Relaxed point defects in Zn3PCl2F (Pm)

Each is one defect in a periodic cell, named by the atoms that it adds and removes. Nearby atoms may have rearranged, and its site needn't be the most stable one. Unless it was free, the lattice is the bulk crystal's, which may come from another functional.

Li in place of one Zn atom (Cl16F8LiP8Zn23, charge +1), relaxed in r2SCAN:
56
Lattice="-5.8368 7.7758 6.4167 5.8368 7.7758 -6.4167 -11.7354 0 -0.2151" pbc="T T T"
Cl -3.278 5.591 -4.571
Cl -3.266 9.958 -4.566
Cl 2.555 5.896 -4.438
Cl 2.553 9.65 -4.44
Cl -0.569 7.772 -4.303
Li -2.982 7.77 -3.867
Zn 1.592 7.773 -3.355
Cl -5.024 7.777 -2.632
P -9.741 3.949 -1.366
P -9.739 11.599 -1.369
P -9.829 7.776 -1.342
P -3.889 3.856 -1.235
P -3.891 11.696 -1.233
Zn -8.795 5.885 -0.667
P -4.078 7.773 -0.749
Zn -8.792 9.665 -0.669
Zn -3.018 1.864 -0.569
Zn -3.02 13.686 -0.568
Zn -8.904 2.047 -0.516
Zn -8.905 13.503 -0.521
F -1.076 1.563 -0.393
F -6.855 1.989 -0.419
Zn -3.075 5.77 -0.428
F -1.035 5.935 -0.366
F -1.036 9.616 -0.369
Zn -3.075 9.78 -0.429
F -6.856 13.566 -0.418
F -1.078 13.989 -0.388
F -6.877 6.051 -0.253
F -6.875 9.5 -0.254
Zn -11.599 4.321 -0.179
Zn -11.597 11.231 -0.18
Zn -5.8 3.703 -0.058
Zn -5.803 11.852 -0.057
Zn -0.033 7.777 -0.001
Zn -6.061 7.775 0.401
Cl -12.212 3.877 1.931
Cl -9.235 5.889 1.877
Cl -9.235 9.657 1.876
Cl -12.214 11.662 1.93
Cl -3.285 5.808 2.05
Cl -12.286 7.774 1.977
Cl -3.289 9.742 2.048
Cl -6.29 3.952 2.123
Cl -6.295 11.605 2.124
Cl -6.306 7.774 2.659
Zn -4.217 3.813 3.049
Zn -10.136 3.952 2.96
Zn -10.211 7.773 2.958
Zn -10.138 11.592 2.958
Zn -4.221 11.734 3.052
Zn -4.03 7.774 3.195
P -15.364 7.775 5.205
P -9.934 7.776 5.181
Zn -5.821 7.775 5.844
Zn -11.904 7.777 6.234

Li in place of one Zn atom (Cl16F8LiP8Zn23, charge -1), loosely relaxed in r2SCAN:
56
Lattice="-5.8368 7.7758 6.4167 5.8368 7.7758 -6.4167 -11.7354 0 -0.2151" pbc="T T T"
Zn -5.977 7.708 -6.54
Cl -3.386 9.719 -4.565
Cl -3.325 5.839 -4.487
Cl 2.505 5.824 -4.388
Cl 2.582 9.721 -4.363
Cl -6.346 7.73 -4.296
Cl -0.445 7.859 -4.262
Zn -4.235 7.784 -3.353
Zn 1.633 7.775 -3.299
P -9.877 3.9 -1.275
P -9.709 7.748 -1.283
P -9.709 11.695 -1.284
P -3.873 3.859 -1.174
P -3.702 7.916 -1.177
P -3.697 11.527 -1.181
Zn -8.947 1.945 -0.628
Zn -8.824 5.782 -0.605
Zn -3.051 5.867 -0.575
Zn -8.849 9.721 -0.606
Zn -3.048 13.572 -0.574
Zn -8.824 13.66 -0.604
F -6.901 1.947 -0.473
Zn -2.92 1.944 -0.481
F -6.875 5.527 -0.486
F -6.876 13.92 -0.487
F -6.794 9.721 -0.437
F -0.991 5.831 -0.284
F -0.991 13.611 -0.284
F -0.949 1.949 -0.216
Zn -11.703 7.777 -0.199
F -0.747 9.72 -0.24
Zn -11.705 11.663 -0.203
Zn -5.884 0.069 -0.115
Zn -5.885 3.824 -0.117
Zn -11.813 3.958 -0.123
Zn -5.634 8.001 -0.096
Li -2.526 9.72 -0.088
Zn -5.63 11.438 -0.1
Cl -9.161 5.826 1.931
Cl -9.163 9.721 1.91
Cl -3.331 5.84 2.029
Cl -6.328 7.729 2.037
Cl -12.165 7.753 2.044
Cl -12.164 11.686 2.04
Cl -6.327 11.712 2.032
Cl -12.181 3.936 2.122
Cl -3.359 9.719 2.145
Cl -6.28 3.809 2.154
Zn -10.074 7.769 3.011
Zn -10.075 11.671 3.01
Zn -10.069 3.876 3.063
Zn -4.203 3.889 3.117
Zn -4.289 7.738 3.129
Zn -4.289 11.7 3.127
P -15.715 7.765 5.144
P -9.709 7.801 5.243

One Cl vacancy (Cl17F9P9Zn27, net moment 1 μB), relaxed in r2SCAN:
62
Lattice="0.0309 -7.7758 6.5242 -5.8986 -7.7758 -6.6318 17.634 3.8879 6.8468" pbc="T T T"
Cl -3.416 -5.812 -4.408
Zn -4.331 -7.765 -3.327
P -3.665 -11.596 -1.092
P 3.085 -7.725 -0.886
P 1.838 -3.911 -0.936
Zn 0.568 -7.679 -0.684
Zn -2.762 -9.624 -0.466
F -1.268 -5.311 -0.451
Zn 2.732 -1.89 -0.481
F -0.808 -9.728 -0.353
F 4.941 -5.084 -0.212
Zn 3.061 -5.586 -0.073
Zn 6.026 -3.537 0.111
Zn 0.099 -11.35 0.179
Zn -0.127 -3.91 0.171
Cl -0.132 -7.516 1.625
Cl 2.571 -1.804 2.112
Cl -0.466 -11.83 2.283
Cl 2.521 -9.823 2.284
Cl 5.416 -7.875 2.327
Cl 2.799 -5.728 2.337
Cl 8.328 -5.72 2.325
Cl 8.482 -1.762 2.257
Cl 5.498 -3.395 2.364
Cl 11.225 -3.869 2.489
Zn 1.5 -7.686 3.134
Zn 7.505 -7.797 3.219
Zn 1.802 -3.776 3.312
Zn 1.582 -11.8 3.359
Zn 7.498 -3.676 3.364
Zn 9.236 0.074 3.5
Zn 13.482 0.104 3.532
P 1.686 -7.765 5.391
P 7.907 -7.756 5.457
P 7.832 -3.86 5.588
P 8.091 -11.562 5.65
P 13.776 -3.892 5.73
P 13.349 0.038 5.772
Zn 5.799 -7.843 6.108
F 4.827 -9.579 6.193
Zn 8.977 -9.59 6.217
Zn 2.69 -5.917 6.249
Zn 8.738 -5.815 6.235
F 10.854 -9.193 6.341
F 10.771 -5.835 6.44
Zn 14.465 -1.839 6.364
F 4.604 -6.455 6.482
Zn 8.857 -2.093 6.52
Zn 14.345 1.904 6.525
Zn 11.877 -7.563 6.588
F 10.821 -2.433 6.608
Zn 11.231 -0.19 6.567
F 16.444 1.744 6.691
Zn 11.873 -4.07 6.927
Zn 17.476 3.421 6.936
Cl 8.38 -5.893 8.769
Cl 14.412 -1.949 8.895
Cl 11.406 -7.625 8.956
Cl 14.528 -5.811 8.993
Cl 11.455 -4.07 9.187
Cl 17.299 0.052 9.315
Zn 13.565 -3.868 10.059

S in place of one Cl atom (Cl15F8P8SZn24, charge -1), relaxed in r2SCAN:
56
Lattice="-5.8368 7.7758 6.4167 5.8368 7.7758 -6.4167 -11.7354 0 -0.2151" pbc="T T T"
Zn -5.871 7.769 -6.557
Cl -3.324 5.82 -4.477
Cl 2.564 5.796 -4.376
Cl -6.347 7.702 -4.362
S -3.174 9.719 -4.435
Cl 2.582 9.717 -4.376
Cl -0.382 7.733 -4.262
Zn -4.178 11.472 -3.453
Zn -4.177 7.967 -3.45
Zn 1.686 7.764 -3.289
P -9.756 3.857 -1.271
P -9.734 7.769 -1.261
P -9.736 11.669 -1.263
P -3.865 3.886 -1.167
P -3.946 7.767 -1.184
P -3.946 11.668 -1.185
Zn -8.831 9.72 -0.571
Zn -2.93 1.943 -0.502
Zn -8.862 5.802 -0.547
Zn -2.98 5.855 -0.499
Zn -3.031 9.718 -0.507
Zn -8.86 13.635 -0.548
Zn -2.982 13.582 -0.498
F -6.788 1.942 -0.43
F -6.839 5.789 -0.394
F -6.831 9.722 -0.37
F -6.838 13.65 -0.396
Zn -8.952 1.942 -0.291
F -0.938 1.943 -0.281
F -0.968 5.919 -0.312
F -0.987 9.72 -0.319
F -0.969 13.522 -0.311
Zn -5.867 0.066 -0.096
Zn -5.865 3.822 -0.097
Zn -11.707 3.896 -0.142
Zn -5.895 7.738 -0.066
Zn -5.894 11.699 -0.067
Zn -0.009 7.791 0.007
Zn -0.011 11.652 0.007
Cl -9.161 5.841 1.94
Cl -9.142 9.718 1.941
Cl -3.275 5.864 2.04
Cl -12.146 7.821 2.042
Cl -3.319 9.72 2.034
Cl -12.147 11.616 2.042
Cl -12.184 3.961 2.053
Cl -6.22 3.928 2.153
Cl -6.313 7.76 2.171
Cl -6.312 11.677 2.171
Zn -10.058 7.751 3.017
Zn -10.058 11.685 3.013
Zn -4.152 3.896 3.127
Zn -4.22 7.788 3.135
Zn -4.222 11.651 3.137
P -15.594 7.803 5.145
P -9.702 7.777 5.254

S in place of one Cl atom (Cl15F8P8SZn24, charge +1), loosely relaxed in r2SCAN:
56
Lattice="-5.8368 7.7758 6.4167 5.8368 7.7758 -6.4167 -11.7354 0 -0.2151" pbc="T T T"
Zn 5.721 7.757 -6.341
Cl -3.283 9.638 -4.473
Cl 2.525 5.626 -4.384
Cl -3.281 5.876 -4.437
Cl 2.19 9.712 -4.386
Cl -6.433 7.767 -4.327
S 0.396 8.694 -4.283
Zn -4.315 7.754 -3.385
Zn -4.331 11.525 -3.38
Zn 1.639 7.218 -3.035
P -9.784 3.884 -1.227
P -3.871 3.894 -1.188
P -3.869 7.764 -1.169
P -3.884 11.596 -1.167
P -9.632 11.739 -1.228
P -9.718 7.698 -1.121
Zn -2.824 1.96 -0.82
Zn -8.852 9.714 -0.661
Zn -8.925 1.899 -0.602
Zn -2.837 9.682 -0.563
F -6.863 2.058 -0.46
Zn -2.918 5.827 -0.538
Zn -2.987 13.55 -0.51
Zn -8.791 13.747 -0.52
Zn -8.822 5.756 -0.426
F -6.795 5.76 -0.432
F -6.826 9.513 -0.432
F -0.935 5.837 -0.259
F -0.87 9.666 -0.287
F -0.985 13.501 -0.262
Zn -5.717 0.303 -0.168
F -0.946 2.019 -0.238
F -6.958 14.381 -0.201
Zn -11.742 3.902 -0.116
Zn -5.855 3.873 -0.098
Zn -5.83 7.57 -0.069
Zn -11.731 7.761 -0.097
Zn -11.636 11.722 -0.149
Zn -5.669 11.054 0.054
Cl -9.196 9.724 1.879
Cl -9.211 5.696 1.992
Cl -3.283 5.911 2.024
Cl -3.31 9.664 2.031
Cl -12.269 3.798 2.1
Cl -12.171 7.744 2.124
Cl -6.37 7.736 2.125
Cl -12.162 11.628 2.053
Cl -6.318 11.574 2.146
Cl -6.317 4.108 2.152
Zn -10.046 7.742 2.972
Zn -10.081 11.676 2.996
Zn -4.302 7.791 3.121
Zn -4.241 11.503 3.188
Zn -4.339 4.236 3.257
P -15.766 7.774 5.136
P -9.579 7.758 5.181

One interstitial H atom (Cl16F8HP8Zn24, charge +1), loosely relaxed in r2SCAN:
57
Lattice="-5.8368 7.7758 6.4167 5.8368 7.7758 -6.4167 -11.7354 0 -0.2151" pbc="T T T"
Cl -3.352 9.813 -4.506
Cl 2.495 5.844 -4.371
Cl -3.326 5.942 -4.426
Cl -6.439 7.754 -4.403
Cl 2.541 9.726 -4.323
Cl -0.49 7.869 -4.228
Zn -4.359 7.92 -3.538
Zn -4.183 3.975 -3.351
Zn 1.575 7.77 -3.229
Zn 1.612 11.587 -3.159
H -3.137 6.788 -1.476
P -9.736 3.883 -1.308
P -4.029 7.885 -1.278
P -9.824 7.816 -1.219
P -9.648 11.627 -1.165
P -3.922 11.674 -1.177
P -3.907 3.932 -1.082
Zn -8.781 1.951 -0.635
Zn -8.71 9.658 -0.555
Zn -8.85 13.636 -0.554
Zn -9.018 5.856 -0.492
F -6.812 9.225 -0.47
Zn -2.917 13.596 -0.514
F -6.791 2.008 -0.371
Zn -3.025 1.959 -0.397
F -6.915 5.73 -0.373
Zn -3.016 9.748 -0.411
F -6.827 13.808 -0.365
F -0.98 1.798 -0.292
F -1.137 6.372 -0.254
F -0.923 13.538 -0.294
F -1.016 9.837 -0.242
Zn -11.75 15.392 -0.192
Zn -11.547 3.35 -0.123
Zn -5.951 7.499 -0.075
Zn -11.76 7.968 -0.084
Zn -11.644 11.61 -0.086
Zn -5.802 0.173 -0.013
Zn -5.894 3.917 0.017
Zn -2.837 5.571 -0.015
Zn -5.739 12.185 0.013
Cl -12.195 3.882 1.969
Cl -9.203 5.889 1.965
Cl -3.338 9.731 2.028
Cl -9.076 9.8 2.025
Cl -12.125 11.713 2.138
Cl -6.338 11.717 2.126
Cl -3.201 5.845 2.243
Cl -6.276 7.612 2.191
Cl -12.161 7.971 2.172
Cl -6.283 3.92 2.26
Zn -10.137 3.981 3.013
Zn -10.068 7.905 3.059
Zn -4.256 11.693 3.106
Zn -4.256 7.838 3.174
P -15.599 7.795 5.176
P -9.687 7.781 5.283

One interstitial H atom (Cl16F8HP8Zn24, charge -1), relaxed in r2SCAN:
57
Lattice="-5.8368 7.7758 6.4167 5.8368 7.7758 -6.4167 -11.7354 0 -0.2151" pbc="T T T"
Cl -6.273 7.668 -4.656
Cl -3.315 9.676 -4.507
Cl -3.301 5.748 -4.442
Cl 2.495 5.824 -4.298
Cl 2.505 9.681 -4.261
Cl -0.497 7.694 -4.237
Zn -4.319 7.703 -3.485
Zn 1.596 7.713 -3.21
Zn 1.552 11.658 -3.174
P -9.922 3.905 -1.268
P -3.908 11.678 -1.267
P -3.974 7.748 -1.238
P -9.747 7.781 -1.203
P -3.714 3.877 -1.057
P -9.934 11.63 -1.142
Zn -2.565 13.519 -0.73
Zn -8.745 2.087 -0.625
F -6.875 2.574 -0.578
Zn -3.025 9.709 -0.615
Zn -8.92 5.792 -0.542
Zn -2.947 5.893 -0.452
Zn -8.9 9.739 -0.484
Zn -8.975 13.564 -0.515
F -1.003 1.971 -0.358
F -6.864 5.857 -0.403
F -6.854 9.686 -0.399
F -6.899 13.301 -0.352
Zn -3.085 1.829 -0.337
F -0.957 5.963 -0.252
F -1.034 9.559 -0.269
Zn -5.762 4.083 -0.089
Zn -5.9 7.738 -0.068
Zn -11.726 7.802 -0.11
Zn -5.816 11.457 -0.09
Zn -0.174 3.886 -0.013
Zn -5.743 14.859 0.076
Zn -0.193 11.598 0.178
H -1.424 12.618 0.181
Cl -9.192 5.789 1.949
Cl -12.249 3.831 2.02
Cl -9.066 9.596 2.042
Cl -3.289 9.749 1.973
Cl -3.269 5.791 2.085
Cl -12.159 7.738 2.134
Cl -6.295 11.56 2.14
Cl -6.282 3.967 2.174
Cl -6.199 7.748 2.166
Cl -12.057 11.388 2.325
Zn -10.16 3.788 2.951
Zn -10.099 7.71 3.136
Zn -4.087 7.784 3.134
Zn -9.97 11.554 3.144
Zn -4.213 11.661 3.121
F -6.782 6.817 5.099
P -15.287 7.844 5.119
P -9.748 7.629 5.365
Zn -5.683 8.016 6.127

One interstitial H atom (Cl16F8HP8Zn24, atomic moments summing to 0.6 μB), loosely relaxed in r2SCAN:
57
Lattice="-5.8368 7.7758 6.4167 5.8368 7.7758 -6.4167 -11.7354 0 -0.2151" pbc="T T T"
Zn 0.028 7.793 -6.454
Cl -3.264 9.765 -4.465
Cl -3.28 5.822 -4.447
Cl 2.586 5.801 -4.38
Cl -6.267 7.794 -4.376
Cl 2.572 9.67 -4.368
Cl -0.443 7.778 -4.215
Zn -4.169 7.807 -3.42
Zn 1.629 7.751 -3.251
P -9.63 3.865 -1.309
P -9.56 11.668 -1.271
P -3.949 3.827 -1.188
P -9.84 7.708 -1.224
P -3.827 7.826 -1.176
P -4.263 11.747 -1.246
H -3.795 10.445 -0.969
F -1.355 10.831 -0.77
Zn -8.761 1.913 -0.595
Zn -8.767 5.83 -0.579
Zn -3.024 5.788 -0.585
Zn -2.98 1.907 -0.487
Zn -8.946 9.637 -0.497
Zn -8.809 13.66 -0.537
F -0.947 1.943 -0.384
F -0.991 5.567 -0.412
F -6.759 5.931 -0.367
Zn -2.06 9.075 -0.355
Zn -2.981 13.47 -0.43
F -6.77 1.879 -0.35
F -6.888 9.603 -0.343
Zn -11.615 11.925 -0.339
F -6.817 13.722 -0.311
F -0.962 13.693 -0.344
Zn 0.067 3.793 -0.099
Zn -0.015 0.055 0
Zn -5.86 3.911 -0.005
Zn -0.135 7.47 0.026
Zn -5.797 7.854 -0.023
Zn -6.167 11.66 -0.037
Cl -12.193 3.812 1.905
Cl -9.056 5.773 1.95
Cl -12.107 11.67 1.919
Cl -3.266 5.829 1.986
Cl -9.153 9.663 1.975
Cl -3.193 9.687 1.966
Cl -6.218 3.886 2.221
Cl -12.09 7.515 2.163
Cl -6.226 7.787 2.209
Cl -6.271 11.604 2.227
Zn -10.158 3.911 2.899
Zn -10.123 11.632 2.998
Zn -4.083 3.887 3.129
Zn -10.023 7.704 3.07
Zn -4.105 7.776 3.111
Zn -4.107 11.608 3.086
P -15.59 7.783 5.144
P -9.658 7.691 5.296

One interstitial Cu atom (Cl16CuF8P8Zn24, charge +1), relaxed in r2SCAN:
57
Lattice="-5.8368 7.7758 6.4167 5.8368 7.7758 -6.4167 -11.7354 0 -0.2151" pbc="T T T"
Zn -0.052 7.829 -6.416
Cl -3.275 5.876 -4.438
Cl -3.299 9.744 -4.432
Cl 2.59 5.814 -4.321
Cl -6.318 7.718 -4.342
Cl 2.621 9.702 -4.286
Cl -0.415 7.801 -4.17
Zn -4.273 7.76 -3.362
Zn -4.137 3.935 -3.298
Zn 1.687 7.774 -3.234
P -9.842 3.842 -1.301
P -9.685 7.713 -1.195
P -9.76 11.676 -1.233
P -3.659 3.905 -1.084
P -3.986 7.828 -1.133
P -3.874 11.704 -1.141
Cu 0.589 5.597 -0.808
F -6.881 5.29 -0.583
Zn -8.809 13.606 -0.563
F -1.1 6.542 -0.495
Zn -8.896 9.737 -0.502
Zn -2.95 9.742 -0.543
Zn -8.833 1.941 -0.43
Zn -3.001 1.891 -0.365
F -6.823 1.97 -0.371
Zn -8.725 5.746 -0.433
F -6.868 9.969 -0.352
Zn -2.981 13.636 -0.426
F -6.805 13.666 -0.359
F -0.963 1.627 -0.256
Zn -3.07 5.937 -0.325
F -0.939 9.86 -0.274
F -0.95 13.593 -0.25
Zn -11.689 3.266 -0.116
Zn -5.712 3.784 -0.103
Zn -11.662 8.158 -0.102
Zn -11.695 11.763 -0.083
Zn -5.841 11.869 -0.054
Zn -11.648 15.349 -0.138
Zn -5.763 8.377 0.063
Cl -12.136 3.848 2.024
Cl -9.081 5.843 1.993
Cl -9.097 9.735 1.98
Cl -3.254 9.729 2.033
Cl -3.215 5.863 2.117
Cl -12.114 7.866 2.105
Cl -6.219 3.848 2.154
Cl -6.259 7.829 2.186
Cl -12.072 11.681 2.154
Cl -6.291 11.732 2.179
Zn -10.068 3.939 3.051
Zn -10.05 7.832 3.071
Zn -4.201 11.627 3.071
Zn -4.207 3.888 3.169
Zn -4.159 7.8 3.161
P -15.527 7.788 5.178
P -9.77 7.776 5.305

One interstitial Cu atom (Cl16CuF8P8Zn24, charge -1), loosely relaxed in r2SCAN:
57
Lattice="-5.8368 7.7758 6.4167 5.8368 7.7758 -6.4167 -11.7354 0 -0.2151" pbc="T T T"
Cl -3.269 5.805 -4.436
Cl -0.431 7.888 -4.394
Cl 2.61 9.716 -4.361
Cl 2.557 5.837 -4.301
Cl -6.264 7.704 -4.27
Cl -3.323 9.75 -4.35
Zn -4.22 7.717 -3.276
Zn 1.604 7.809 -3.261
Zn -4.197 11.735 -3.258
Zn 1.647 11.557 -3.21
F -1.023 6.746 -1.926
P -9.86 3.872 -1.22
P -9.679 7.803 -1.245
P -9.82 11.634 -1.193
P -3.659 3.92 -1.144
P -3.868 7.648 -1.046
P -3.763 11.634 -1.048
Zn -8.794 5.802 -0.718
Zn -2.412 5.843 -0.724
Zn -2.886 1.872 -0.578
Zn -2.963 9.621 -0.467
Zn -8.78 9.738 -0.542
Zn -8.774 13.524 -0.549
F -1.019 1.343 -0.436
Zn -8.899 2.01 -0.368
F -6.825 2.167 -0.428
F -6.78 5.737 -0.367
F -6.798 9.837 -0.375
F -6.8 13.379 -0.428
Zn -2.97 13.627 -0.354
Zn -0.117 7.518 -0.312
F -0.949 9.65 -0.259
Zn -5.907 0.163 -0.159
Zn -0.045 4.713 -0.155
F -0.935 13.573 -0.208
Zn -5.673 3.891 -0.08
Zn -11.793 11.516 -0.112
Zn -5.816 11.61 -0.075
Zn -11.644 15.37 -0.125
Zn -5.769 7.528 0.106
Cu -12.875 6.022 1.189
Cl -9.13 5.819 1.926
Cl -9.119 9.67 1.962
Cl -6.225 3.887 2.149
Cl -3.278 9.713 2.123
Cl -12.12 11.621 2.147
Cl -3.359 5.851 2.222
Cl -6.271 11.65 2.195
Cl -6.265 7.774 2.297
Cl -12.195 7.915 2.301
Cl -12.168 3.993 2.376
Zn -10.028 7.709 3.007
Zn -9.996 11.635 3.065
Zn -4.22 11.641 3.171
Zn -4.163 7.847 3.317
P -9.778 7.73 5.246
P -15.431 7.763 5.304

One interstitial Cu atom (Cl16CuF8P8Zn24, atomic moments summing to 0.5 μB), loosely relaxed in r2SCAN:
57
Lattice="-5.8368 7.7758 6.4167 5.8368 7.7758 -6.4167 -11.7354 0 -0.2151" pbc="T T T"
Zn -0.058 7.845 -6.389
Cl -3.271 5.862 -4.413
Cl -6.295 7.71 -4.376
Cl -3.25 9.71 -4.386
Cl 2.603 5.81 -4.315
Cl 2.622 9.683 -4.336
Cl -0.385 7.778 -4.14
Zn -4.193 3.91 -3.343
Zn -4.283 7.79 -3.337
Zn -4.251 11.671 -3.328
Zn 1.738 7.78 -3.224
P -9.94 3.811 -1.212
P -9.615 7.702 -1.19
P -9.724 11.669 -1.244
P -3.792 3.88 -1.122
P -4.003 7.757 -1.102
P -3.829 11.676 -1.108
Cu 0.583 5.704 -0.869
F -1.111 6.806 -0.725
Zn -2.958 1.897 -0.474
F -6.882 5.374 -0.454
Zn -8.852 9.734 -0.495
Zn -2.972 9.682 -0.516
Zn -8.782 13.588 -0.515
Zn -8.895 1.967 -0.392
Zn -8.77 5.666 -0.436
Zn -2.908 5.856 -0.43
Zn -2.97 13.635 -0.417
F -0.961 1.62 -0.333
F -6.845 1.96 -0.309
F -6.83 9.921 -0.309
F -0.936 9.889 -0.313
F -6.781 13.629 -0.312
F -0.933 13.624 -0.303
Zn -11.612 8.223 -0.155
Zn -11.705 11.799 -0.17
Zn -11.643 15.449 -0.192
Zn -5.783 3.78 -0.054
Zn -0.455 3.662 -0.028
Zn -5.796 11.83 -0.016
Zn -5.799 8.249 0.086
Cl -9.097 5.824 2.02
Cl -12.103 7.871 2.049
Cl -9.098 9.71 1.986
Cl -3.182 5.856 2.075
Cl -3.243 9.719 2.054
Cl -12.1 11.688 2.07
Cl -12.122 3.738 2.181
Cl -6.189 3.842 2.223
Cl -6.234 7.799 2.246
Cl -6.251 11.707 2.208
Zn -4.108 3.886 3.138
Zn -10.071 7.778 3.073
Zn -4.098 7.777 3.179
Zn -4.159 11.623 3.165
P -15.471 7.77 5.196
P -9.791 7.763 5.308

One interstitial O atom (Cl16F8OP8Zn24, charge -2), loosely relaxed in r2SCAN:
57
Lattice="-5.8368 7.7758 6.4167 5.8368 7.7758 -6.4167 -11.7354 0 -0.2151" pbc="T T T"
Zn 0.104 7.924 -6.09
Cl -3.223 5.833 -4.516
Cl -3.249 9.613 -4.484
Cl 2.439 9.607 -4.471
Cl 2.473 5.82 -4.372
Cl -6.214 7.589 -4.394
Cl -0.43 7.878 -3.878
Zn -4.071 7.697 -3.429
Zn 1.689 11.535 -3.268
Zn 1.76 3.867 -3.155
Zn 1.737 7.776 -3.169
Zn -5.603 12.142 -2.844
Zn -8.222 13.614 -1.437
P -9.539 11.722 -1.291
P -9.365 3.834 -1.214
P -3.688 3.892 -1.212
P -3.631 7.747 -1.186
P -9.445 7.77 -1.221
P -4.203 11.648 -1.144
Zn -2.831 1.847 -0.899
Zn -8.376 5.828 -0.913
Zn -3.063 13.579 -0.792
Zn -2.936 9.822 -0.694
F -1.009 1.263 -0.628
F -1.118 10.507 -0.612
F -6.474 5.788 -0.47
F -6.723 9.424 -0.473
F -1.038 13.599 -0.47
Zn -8.734 1.795 -0.405
Zn -2.754 5.808 -0.403
Zn -8.688 9.787 -0.443
Zn -11.571 11.878 -0.266
F -6.671 1.943 -0.246
Zn -11.597 15.321 -0.245
F -0.671 5.767 -0.082
Zn -5.625 7.843 -0.108
Zn -5.625 3.817 -0.039
F -6.716 13.846 0.14
Zn -11.072 4.248 0.183
Zn -11.123 7.3 0.171
Zn -5.675 12.201 0.446
Cl -12.28 3.228 1.748
Cl -12.259 8.406 1.732
Cl -9.92 5.793 1.836
Cl -9.026 9.842 1.922
Cl -3.27 5.802 1.98
Cl -3.401 9.814 1.956
Cl -12.057 11.83 2.005
Cl -6.244 3.94 2.15
Cl -6.254 7.681 2.112
Cl -6.268 11.712 2.565
Zn -9.927 11.732 2.947
Zn -4.202 7.855 3.12
Zn -11.4 7.29 3.575
O -12.587 5.845 3.771
P -15.432 7.681 5.095
P -9.918 7.781 5.204

One interstitial O atom (Cl16F8OP8Zn24), relaxed in r2SCAN:
57
Lattice="-5.8368 7.7758 6.4167 5.8368 7.7758 -6.4167 -11.7354 0 -0.2151" pbc="T T T"
Zn -0.135 7.891 -6.416
Cl -3.234 9.672 -4.457
Cl -3.278 5.869 -4.431
Cl 2.619 5.857 -4.31
Cl -6.316 7.832 -4.335
Cl 2.634 9.801 -4.332
Cl -0.325 7.839 -4.113
Zn -4.225 7.77 -3.397
Zn -4.034 11.619 -3.362
Zn 1.605 3.958 -3.248
Zn 1.76 7.848 -3.195
Zn 1.662 11.672 -3.214
P -9.808 3.884 -1.233
P -3.884 3.961 -1.202
P -9.333 7.744 -1.238
P -9.949 11.708 -1.176
P -4.088 7.827 -1.137
P -3.539 11.784 -1.12
F -0.76 8.62 -0.823
O -2.107 11.048 -0.748
Zn -8.883 1.924 -0.614
Zn -8.924 13.64 -0.564
Zn -2.985 2.047 -0.45
Zn -8.744 5.714 -0.5
Zn -3.019 5.913 -0.47
F -7.025 14.097 -0.45
F -6.88 2.016 -0.359
Zn -2.513 9.198 -0.39
F -6.799 9.659 -0.365
Zn -8.981 9.817 -0.41
F -6.744 5.665 -0.332
F -0.955 5.688 -0.278
Zn -11.349 7.289 -0.255
Zn -3.172 13.854 -0.313
F -1.108 13.853 -0.298
F -0.983 2.023 -0.22
Zn -0.366 11.885 -0.197
Zn -11.759 3.828 -0.085
Zn -6.089 7.625 -0.096
Zn -0.069 0.072 0.048
Zn -5.796 3.794 -0.022
Zn -5.26 10.798 0.043
Cl -12.047 7.663 1.927
Cl -9.055 5.836 1.994
Cl -3.298 9.685 2.001
Cl -9.1 9.76 2.016
Cl -12.181 11.623 1.956
Cl -6.169 11.662 1.982
Cl -3.263 5.842 2.053
Cl -6.251 3.844 2.204
Cl -12.01 3.886 2.2
Cl -6.328 7.752 2.167
Zn -10.162 11.713 2.986
Zn -10.084 7.796 3.055
Zn -4.242 7.758 3.119
P -15.7 7.8 5.133
P -9.852 7.95 5.291

One interstitial O atom (Cl16F8OP8Zn24, charge -1, atomic moments summing to 0.5 μB), relaxed in r2SCAN:
57
Lattice="-5.8368 7.7758 6.4167 5.8368 7.7758 -6.4167 -11.7354 0 -0.2151" pbc="T T T"
Cl -3.244 5.861 -4.415
Cl -3.265 9.689 -4.437
Cl 2.587 5.841 -4.344
Cl -6.313 7.807 -4.349
Cl 2.635 9.771 -4.332
Cl -0.338 7.876 -4.117
Zn -4.229 7.767 -3.392
Zn -4.15 11.644 -3.267
Zn 1.747 7.787 -3.208
Zn 1.696 11.672 -3.21
P -9.741 3.868 -1.261
P -3.874 3.941 -1.178
P -9.407 7.719 -1.238
P -9.901 11.699 -1.171
P -4.076 7.783 -1.136
P -3.59 11.714 -1.07
F -0.881 8.541 -0.85
O -2.026 11.088 -0.729
Zn -8.859 13.612 -0.554
Zn -8.872 1.914 -0.546
Zn -8.721 5.721 -0.498
Zn -2.999 5.897 -0.48
Zn -2.963 2.031 -0.436
Zn -2.608 9.291 -0.432
Zn -8.954 9.784 -0.443
Zn -3.197 13.803 -0.397
F -6.977 14.1 -0.388
F -6.859 2.042 -0.326
F -0.957 1.987 -0.267
F -0.95 5.645 -0.311
F -6.729 5.697 -0.287
Zn -11.416 7.291 -0.27
F -6.877 9.593 -0.329
F -1.112 13.894 -0.339
Zn -5.706 11.298 -0.225
Zn -0.329 11.896 -0.225
Zn -11.707 3.812 -0.149
Zn -0.047 0.043 0.027
Zn -5.938 0.142 0.006
Zn -5.79 3.834 0.005
Zn -6.034 7.71 -0.028
Cl -12.054 7.643 1.932
Cl -9.071 5.826 1.989
Cl -9.119 9.736 2.008
Cl -12.134 11.697 1.969
Cl -12.046 3.866 2.106
Cl -3.245 5.834 2.06
Cl -3.18 9.657 2.068
Cl -6.184 11.586 2.095
Cl -6.232 3.854 2.234
Cl -6.289 7.737 2.239
Zn -10.081 7.774 3.042
Zn -10.126 11.702 3.006
Zn -4.174 7.787 3.136
Zn -4.171 11.643 3.125
P -15.647 7.777 5.161
P -9.835 7.949 5.277
